Relaxed structures from a DFT study of N on O's site in a stack of monoclinic HfO2(001) between TiN(111) electrodes

They can include metastable forms and reference structures, such as a clean host or a free molecule. Learned potentials proposed many of the starting structures, and made any amorphous part.

A periodic cell (Hf72N61O143Ti80, net moment 0.3 μB), relaxed in r2SCAN:
356
Lattice="15.3412 0 0 0 10.3626 0 -0.6477 1.15 25.4566" pbc="T T T"
Ti 4.911 7.928 0.014
Ti 6.489 0.143 0.076
Ti 9.449 0.053 0.142
Ti 0.329 0.186 0.059
Ti 1.789 2.688 0.094
Ti 4.935 2.673 0.058
Ti 7.991 2.756 0.096
Ti 9.453 5.3 0.113
Ti 0.286 5.37 0.081
Ti 1.787 7.906 0.098
Ti 7.944 7.918 0.063
N 1.904 0.965 1.12
N 4.903 0.972 1.147
N 11.069 0.982 1.136
N 14.119 1.019 1.12
N 0.305 3.585 1.133
N 3.389 3.562 1.124
N 6.449 3.6 1.143
N 12.587 3.61 1.117
N 1.883 6.148 1.092
N 4.901 6.162 1.118
N 11.063 6.162 1.104
N 14.081 6.204 1.118
N 3.374 8.742 1.146
N 0.275 8.777 1.122
N 12.568 8.791 1.097
N 7.979 1 1.231
N 9.532 3.561 1.177
N 7.973 6.174 1.18
N 6.457 8.744 1.171
N 9.516 8.712 1.186
Ti 0.328 1.844 2.348
Ti 3.388 1.806 2.319
Ti 12.601 1.839 2.295
Ti 4.915 4.429 2.289
Ti 11.075 4.439 2.313
Ti 14.098 4.44 2.285
Ti 1.867 4.456 2.323
Ti 0.299 7.046 2.326
Ti 3.381 6.995 2.292
Ti 12.585 7.012 2.263
Ti 1.86 9.625 2.325
Ti 4.918 9.614 2.329
Ti 11.063 9.624 2.344
Ti 14.095 9.624 2.279
Ti 6.465 1.857 2.383
Ti 9.5 1.873 2.388
Ti 7.967 4.446 2.378
Ti 6.459 7.008 2.361
Ti 9.518 7.047 2.354
Ti 7.988 9.605 2.404
N 14.109 2.716 3.543
N 0.32 5.29 3.541
N 12.579 5.313 3.544
N 14.105 7.903 3.532
N 1.861 2.69 3.567
N 4.912 2.705 3.577
N 7.994 2.716 3.625
N 11.057 2.713 3.591
N 3.39 5.297 3.555
N 6.441 5.297 3.585
N 9.527 5.289 3.608
N 1.853 7.876 3.568
N 4.914 7.881 3.574
N 7.991 7.881 3.615
N 11.054 7.889 3.583
N 0.314 10.469 3.553
N 3.382 10.471 3.572
N 6.444 10.479 3.599
N 9.537 10.478 3.625
N 12.576 10.495 3.56
Ti 1.843 0.97 4.824
Ti 4.897 0.961 4.827
Ti 7.987 0.983 4.847
Ti 14.152 0.972 4.772
Ti 0.316 3.556 4.768
Ti 3.37 3.557 4.787
Ti 6.461 3.564 4.824
Ti 12.572 3.579 4.809
Ti 4.903 6.14 4.805
Ti 14.162 6.141 4.754
Ti 1.85 6.155 4.802
Ti 7.98 6.173 4.833
Ti 11.041 6.182 4.841
Ti 3.371 8.739 4.811
Ti 0.326 8.751 4.777
Ti 6.455 8.75 4.833
Ti 12.572 8.756 4.784
Ti 11.057 1 4.868
Ti 9.53 3.557 4.89
Ti 9.525 8.736 4.89
N 14.156 4.45 5.939
N 14.152 9.624 5.946
N 0.332 1.801 5.985
N 3.383 1.821 6.01
N 6.434 1.822 6.023
N 12.566 1.861 6.038
N 1.862 4.406 5.971
N 4.892 4.459 5.986
N 0.333 6.991 5.962
N 3.376 7.013 6.009
N 6.43 7.004 6.013
N 9.54 7.016 6.034
N 12.601 7.029 5.986
N 1.851 9.574 6.017
N 4.877 9.639 6
N 9.537 1.828 6.055
N 7.971 4.425 6.06
N 11.064 4.428 6.067
N 7.983 9.6 6.072
N 11.066 9.603 6.08
Ti 14.146 2.725 7.016
Ti 14.123 7.889 7
Ti 1.859 2.687 7.109
Ti 4.933 2.755 7.069
Ti 0.368 5.232 7.071
Ti 6.439 5.26 7.124
Ti 9.502 5.337 7.13
Ti 12.671 5.28 7.075
Ti 4.935 7.92 7.061
Ti 0.305 10.431 7.114
Ti 6.436 10.432 7.113
Ti 12.691 10.406 7.108
Ti 7.953 2.66 7.197
Ti 3.373 5.289 7.174
Ti 1.813 7.835 7.161
Ti 7.974 7.818 7.166
Ti 3.362 10.453 7.19
Ti 9.515 10.497 7.167
Ti 11.181 7.916 7.309
Ti 11.076 2.764 7.354
O 12.934 3.659 8.247
O 14.11 1.056 8.341
O 3.348 3.452 8.392
O 3.357 8.617 8.393
N 12.905 8.653 8.409
O 0.432 3.508 8.513
O 6.284 3.538 8.458
O 6.287 8.692 8.463
O 7.9 0.827 8.553
O 7.973 6.077 8.577
O 0.504 8.62 8.667
O 11.018 2.888 9.402
Hf 4.137 1.793 9.644
Hf 4.194 6.973 9.635
Hf 14.433 7.164 9.619
Hf 9.391 1.884 9.727
Hf 9.471 7.103 9.689
Hf 14.925 2.12 9.838
Hf 2.055 4.611 9.757
Hf 2.054 9.654 9.835
Hf 7.235 4.542 9.977
Hf 12.139 4.489 9.961
Hf 7.173 9.727 9.973
Hf 12.219 9.69 10.036
O 5.521 0.528 10.336
O 0.383 5.735 10.27
O 5.542 5.685 10.327
O 10.51 5.595 10.435
O 10.489 10.699 10.389
O 0.514 0.503 10.45
O 13.708 3.39 10.901
O 8.626 8.531 10.926
O 3.454 3.367 10.957
O 8.658 3.355 10.995
O 3.514 8.512 10.957
O 13.74 8.569 11.023
O 13.389 0.829 11.147
O 3.087 0.761 11.19
O 3.064 5.944 11.165
O 13.316 5.993 11.182
O 8.185 0.78 11.28
O 8.191 5.968 11.288
O 0.931 3.357 11.379
O 6.228 3.569 11.609
O 1.09 8.705 11.632
O 6.225 8.767 11.631
O 11.299 8.685 11.671
O 11.431 3.728 11.927
Hf 4.641 4.809 12.124
Hf 14.864 4.85 12.081
Hf 4.634 10.006 12.147
Hf 9.748 10.005 12.208
Hf 14.905 10.002 12.158
Hf 9.762 4.853 12.263
Hf 2.37 2.276 12.529
Hf 7.49 2.267 12.603
Hf 12.64 2.266 12.579
Hf 7.481 7.439 12.584
Hf 12.641 7.433 12.612
Hf 2.385 7.45 12.556
O 11.005 1.057 12.935
O 0.799 6.164 12.936
O 0.801 1.027 12.984
O 5.887 1.03 12.962
O 5.88 6.211 12.954
O 10.985 6.284 12.988
O 3.976 3.342 13.519
O 14.22 3.363 13.503
O 3.974 8.539 13.54
O 9.08 3.333 13.596
O 9.072 8.512 13.568
O 14.223 8.527 13.577
O 3.504 0.714 13.785
O 8.638 0.695 13.831
O 13.764 0.694 13.808
O 3.523 5.88 13.786
O 13.752 5.879 13.794
O 8.631 5.885 13.859
O 1.574 3.075 14.288
O 6.691 3.027 14.375
O 1.605 8.181 14.368
O 6.696 8.196 14.381
O 11.867 8.163 14.442
O 11.915 2.9 14.492
Hf -0.028 1.803 14.767
Hf 5.066 1.793 14.773
Hf 10.209 1.785 14.804
Hf -0.033 6.973 14.776
Hf 5.073 6.972 14.779
Hf 10.2 6.98 14.815
Hf 2.856 4.406 15.182
Hf 7.972 4.392 15.23
Hf 13.099 4.393 15.207
Hf 2.853 9.584 15.195
Hf 7.966 9.575 15.218
Hf 13.113 9.582 15.23
O 11.408 5.511 15.538
O 11.405 10.68 15.534
O 1.215 5.584 15.559
O 6.325 5.585 15.583
O 1.209 10.766 15.56
O 6.324 10.763 15.574
O 4.418 3.285 16.146
O 14.666 3.285 16.15
O 9.552 3.278 16.187
O 4.42 8.462 16.156
O 9.545 8.466 16.192
O 14.677 8.454 16.186
O 3.963 0.747 16.408
O 9.076 0.748 16.419
O 14.199 0.757 16.43
O 3.963 5.927 16.427
O 9.078 5.931 16.448
O 14.194 5.941 16.426
O 7.171 3.626 17.02
O 2.072 3.653 17
O 7.182 8.81 17.033
O 2.089 8.854 17.039
O 12.369 3.731 17.117
O 12.361 8.896 17.113
Hf 0.426 4.835 17.4
Hf 5.529 4.819 17.408
Hf 10.654 4.824 17.418
Hf 0.423 10.012 17.416
Hf 5.526 9.993 17.4
Hf 10.641 9.991 17.403
Hf 3.299 2.236 17.81
Hf 8.428 2.228 17.828
Hf 13.558 2.235 17.833
Hf 3.3 7.413 17.829
Hf 8.43 7.411 17.851
Hf 13.556 7.416 17.858
O 11.839 1.129 18.103
O 11.832 6.333 18.122
O 6.796 1.001 18.225
O 1.64 1.085 18.156
O 1.649 6.249 18.178
O 6.795 6.193 18.235
O 4.871 3.336 18.772
O 9.99 3.324 18.785
O -0.221 3.352 18.771
O -0.217 8.532 18.815
O 4.873 8.514 18.78
O 9.989 8.517 18.812
O 9.527 5.856 19.049
O 9.504 11.025 19.011
O 4.417 11.057 19.02
O 4.424 5.877 19.063
O 14.652 5.873 19.052
O 14.649 11.042 19.057
O 2.525 2.958 19.641
O 7.611 2.984 19.621
O 2.526 8.118 19.671
O 7.621 8.154 19.667
O 12.851 2.831 19.753
O 12.831 8.039 19.783
Hf 11.133 1.724 19.991
Hf 0.869 1.791 20.046
Hf 5.996 1.767 20.021
Hf 11.116 6.933 20.034
Hf 6.012 6.938 20.052
Hf 0.862 6.972 20.069
Hf 3.717 4.389 20.433
Hf 8.893 4.358 20.447
Hf 14.006 4.382 20.44
Hf 3.722 9.575 20.414
Hf 8.855 9.593 20.458
Hf 14.015 9.565 20.483
O 12.298 5.461 20.672
O 12.304 10.614 20.705
O 2.088 5.561 20.808
O 2.09 10.733 20.768
O 7.28 5.593 20.958
O 7.232 10.778 20.98
O 10.543 3.291 21.322
O 0.196 3.233 21.409
O 5.292 3.241 21.38
O 5.312 8.433 21.381
O 10.436 8.457 21.413
O 0.187 8.399 21.482
O 4.853 11.068 21.623
O 9.942 11.064 21.554
O 4.906 5.844 21.708
O -0.277 5.859 21.7
O 9.943 5.879 21.668
O -0.27 11.046 21.687
O 8.103 3.472 22.184
O 2.923 3.655 22.234
O 7.983 8.721 22.305
O 2.982 8.876 22.263
O 13.264 3.839 22.369
O 13.274 9.061 22.499
Hf 6.431 4.603 22.63
Hf 1.265 4.756 22.713
Hf 11.523 4.775 22.681
Hf 6.297 9.876 22.676
Hf 11.45 9.921 22.695
Hf 1.314 9.951 22.733
Hf 14.053 2.044 22.852
Hf 4.042 2.156 22.942
Hf 9.675 2.293 22.937
Hf 4.106 7.332 22.929
Hf 14.093 7.258 22.909
Hf 9.372 7.45 22.94
O 12.134 1.453 23.106
O 12.197 6.601 23.174
O 2.293 1.239 23.331
O 2.491 6.264 23.316
O 5.706 3.1 24.066
O 5.75 8.281 24.09
O -0.082 3.055 24.174
O 7.399 5.617 24.152
O 4.594 10.77 24.205
O 7.298 10.767 24.244
O 10.15 10.917 24.236
O 8.75 2.932 24.556
Ti 11.964 1.28 25.242
Ti 2.698 6.381 25.326
Ti 11.955 6.473 25.265
Ti 2.726 1.169 25.351
Ti 10.417 3.868 25.424
Ti 13.489 3.892 25.444
Ti 5.823 6.495 25.448
Ti 10.375 9.077 25.411
Ti 13.468 9.103 25.391
